Relaxed structures: Na0.5Ag0.5NbO3/NaTa0.75Nb0.25O3 on SrTiO3(001)

Each layer is strained to the substrate's lattice, and an alloy is one ordered cell. In a superlattice, the layers' middles were held while the interfaces relaxed.

A superlattice of the two layers (Ag6Na18Nb14O72Ta10), relaxed in r2SCAN:
120
Lattice="5.524 0 0 0 5.524 0 -0.0005 -0.0007 46.7853" pbc="T T T"
Nb 5.496 0.113 -0.002
Ta 2.767 2.84 0.007
O 3.876 1.121 0.163
O 4.334 3.93 0.282
O 0.294 0.2 1.96
Ag 0.002 2.684 1.951
O 2.444 2.683 1.966
Na 2.778 5.433 1.988
O 4.35 3.967 3.583
O 3.919 1.169 3.854
Nb 2.732 2.639 3.935
Nb 0.037 5.381 3.906
O 1.663 4.422 4
O 1.186 1.595 4.258
Ag 5.463 2.779 5.895
O 3.043 2.95 5.882
O 5.294 5.288 5.88
Na 2.776 5.494 5.906
O 1.2 1.562 7.505
Nb 0 0 7.841
O 3.911 1.149 7.843
Nb 2.762 2.762 7.841
O 1.613 4.375 7.839
O 4.324 3.962 8.177
O 0.206 0.266 9.802
O 2.494 2.56 9.802
Ag 0.037 2.723 9.802
Na 2.783 5.502 9.802
O 4.324 3.962 11.426
Nb 0 0 11.762
O 3.911 1.149 11.76
Nb 2.762 2.762 11.762
O 1.613 4.375 11.764
O 1.2 1.562 12.098
Na 2.741 0.022 13.722
Ag 5.487 2.801 13.722
O 3.03 2.964 13.722
O 5.318 5.258 13.722
O 1.19 1.589 15.334
O 1.665 4.425 15.64
O 3.918 1.164 15.712
Nb 2.74 2.637 15.661
Nb 0.04 5.383 15.699
O 4.35 3.964 16.026
O 0.243 0.246 17.64
Ag 0.039 2.691 17.639
O 2.451 2.654 17.631
Na 2.859 5.371 17.626
O 4.328 3.944 19.271
O 3.862 1.099 19.492
Nb 0.136 0.024 19.616
Nb 2.906 2.714 19.567
O 1.603 4.375 19.689
O 1.171 1.588 19.925
O 3.072 2.848 21.545
Na 2.826 5.522 21.53
Ag 0.011 2.845 21.563
O 5.222 5.37 21.551
O 1.194 1.59 23.244
O 1.627 4.389 23.337
Ta 2.78 2.721 23.506
Ta 0.038 5.469 23.506
O 3.959 1.202 23.692
O 4.335 3.978 23.828
O 0.341 0.123 25.45
O 2.4 2.797 25.441
Na 2.82 5.369 25.426
Na 0.031 2.63 25.451
O 3.919 1.163 27.137
O 4.331 3.947 27.107
Ta 0.083 0.018 27.406
Nb 2.854 2.743 27.368
O 1.562 4.335 27.633
O 1.162 1.587 27.668
Na 2.767 0.106 29.32
O 3.137 2.705 29.324
Na 0.053 2.901 29.331
O 5.139 5.444 29.326
O 1.205 1.555 30.991
O 1.557 4.317 30.991
Ta 0 0 31.264
Ta 2.762 2.762 31.264
O 3.967 1.206 31.537
O 4.319 3.968 31.537
O 0.38 0.066 33.204
Na 5.499 2.644 33.208
O 2.381 2.828 33.204
Na 2.785 5.404 33.208
O 3.962 1.2 34.872
O 4.326 3.964 34.872
Ta 0 0 35.144
Nb 2.762 2.762 35.144
O 1.198 1.56 35.417
O 1.561 4.323 35.417
Na 2.738 0.119 37.081
O 3.143 2.695 37.085
Na 0.024 2.88 37.081
O 5.143 5.457 37.085
O 1.203 1.56 38.747
O 1.562 4.325 38.759
Ta 2.741 2.756 39.022
Ta 5.506 5.513 39.029
O 3.966 1.208 39.297
O 4.322 3.968 39.298
O 0.382 0.09 40.964
Na 5.461 2.618 40.96
O 2.388 2.818 40.967
Na 2.75 5.419 40.971
O 4.361 3.941 42.62
O 3.959 1.193 42.662
Nb 2.669 2.786 42.925
Ta 5.44 5.511 42.887
O 1.191 1.584 43.189
O 1.605 4.367 43.154
Na 5.503 2.931 44.843
O 5.181 5.397 44.843
Na 2.705 0.168 44.87
O 3.126 2.735 44.854
O 1.174 1.563 46.448
O 1.571 4.329 46.609
